Relaxed crystal structures

V3S (I-42m), relaxed in r2SCAN:
{"group": "I-42m", "cell": {"a": 9.399, "c": 4.523}, "sites": [["V", "8f", 0.3578, 0, 0], ["V", "8i", 0.0914, 0.0914, 0.2381], ["V", "8i", 0.2002, 0.2002, 0.7402], ["S", "8g", 0.2882, 0, 0.5]]}

KV3Sb5 (P6/mmm), relaxed in r2SCAN:
{"group": "P6/mmm", "cell": {"a": 5.467, "c": 9.274}, "sites": [["K", "1a", 0, 0, 0], ["V", "3g", 0.5, 0, 0.5], ["Sb", "1b", 0, 0, 0.5], ["Sb", "4h", "1/3", "2/3", 0.7474]]}

KV3Sb5 (P6/mmm), no spin, relaxed in r2SCAN:
{"group": "P6/mmm", "cell": {"a": 5.452, "c": 9.236}, "sites": [["K", "1a", 0, 0, 0], ["V", "3g", 0.5, 0, 0.5], ["Sb", "1b", 0, 0, 0.5], ["Sb", "4h", "1/3", "2/3", 0.746]]}

CsV3GeSb4 (P6/mmm), relaxed in r2SCAN:
{"group": "P6/mmm", "cell": {"a": 5.358, "c": 9.771}, "sites": [["Cs", "1a", 0, 0, 0], ["V", "3g", 0.5, 0, 0.5], ["Ge", "1b", 0, 0, 0.5], ["Sb", "4h", "1/3", "2/3", 0.7313]]}

CsV3Sb4As (P6/mmm), relaxed in r2SCAN:
{"group": "P6/mmm", "cell": {"a": 5.303, "c": 9.992}, "sites": [["Cs", "1a", 0, 0, 0], ["V", "3g", 0.5, 0, 0.5], ["As", "1b", 0, 0, 0.5], ["Sb", "4h", "1/3", "2/3", 0.7311]]}

CsV3Bi4Sb (P6/mmm), relaxed in r2SCAN:
{"group": "P6/mmm", "cell": {"a": 5.58, "c": 10.038}, "sites": [["Cs", "1a", 0, 0, 0], ["V", "3g", 0.5, 0, 0.5], ["Sb", "1b", 0, 0, 0.5], ["Bi", "4h", "1/3", "2/3", 0.7394]]}

CsV3Bi4Te (P6/mmm), relaxed in r2SCAN:
{"group": "P6/mmm", "cell": {"a": 5.618, "c": 10.074}, "sites": [["Cs", "1a", 0, 0, 0], ["V", "3g", 0.5, 0, 0.5], ["Te", "1b", 0, 0, 0.5], ["Bi", "4h", "1/3", "2/3", 0.7415]]}

CsV3Bi4Se (P6/mmm), relaxed in r2SCAN:
{"group": "P6/mmm", "cell": {"a": 5.485, "c": 10.286}, "sites": [["Cs", "1a", 0, 0, 0], ["V", "3g", 0.5, 0, 0.5], ["Se", "1b", 0, 0, 0.5], ["Bi", "4h", "1/3", "2/3", 0.7399]]}

CsV3Pb4Bi (P6/mmm), relaxed in r2SCAN:
{"group": "P6/mmm", "cell": {"a": 5.481, "c": 10.31}, "sites": [["Cs", "1a", 0, 0, 0], ["V", "3g", 0.5, 0, 0.5], ["Bi", "1b", 0, 0, 0.5], ["Pb", "4h", "1/3", "2/3", 0.7391]]}

CsV3Sn4Sb (P6/mmm), relaxed in r2SCAN:
{"group": "P6/mmm", "cell": {"a": 5.329, "c": 10.318}, "sites": [["Cs", "1a", 0, 0, 0], ["V", "3g", 0.5, 0, 0.5], ["Sb", "1b", 0, 0, 0.5], ["Sn", "4h", "1/3", "2/3", 0.7316]]}

CsV3Sn3Sb2 (P3m1), relaxed in r2SCAN:
{"group": "P3m1", "cell": {"a": 5.363, "c": 10.163}, "sites": [["Cs", "1a", 0, 0, 0], ["V", "3d", 0.5006, 0.4994, 0.5072], ["Sb", "1a", 0, 0, 0.5014], ["Sb", "1b", "1/3", "2/3", 0.7315], ["Sn", "1c", "2/3", "1/3", 0.741], ["Sn", "1b", "1/3", "2/3", 0.2717], ["Sn", "1c", "2/3", "1/3", 0.2725]]}

CsV3Sn3Sb2 (P3m1), relaxed in PBEsol:
{"group": "P3m1", "cell": {"a": 5.319, "c": 9.827}, "sites": [["Cs", "1a", 0, 0, 0], ["V", "3d", 0.5029, 0.4971, 0.5079], ["Sb", "1a", 0, 0, 0.5031], ["Sb", "1b", "1/3", "2/3", 0.7377], ["Sn", "1c", "2/3", "1/3", 0.7482], ["Sn", "1b", "1/3", "2/3", 0.2662], ["Sn", "1c", "2/3", "1/3", 0.2661]]}
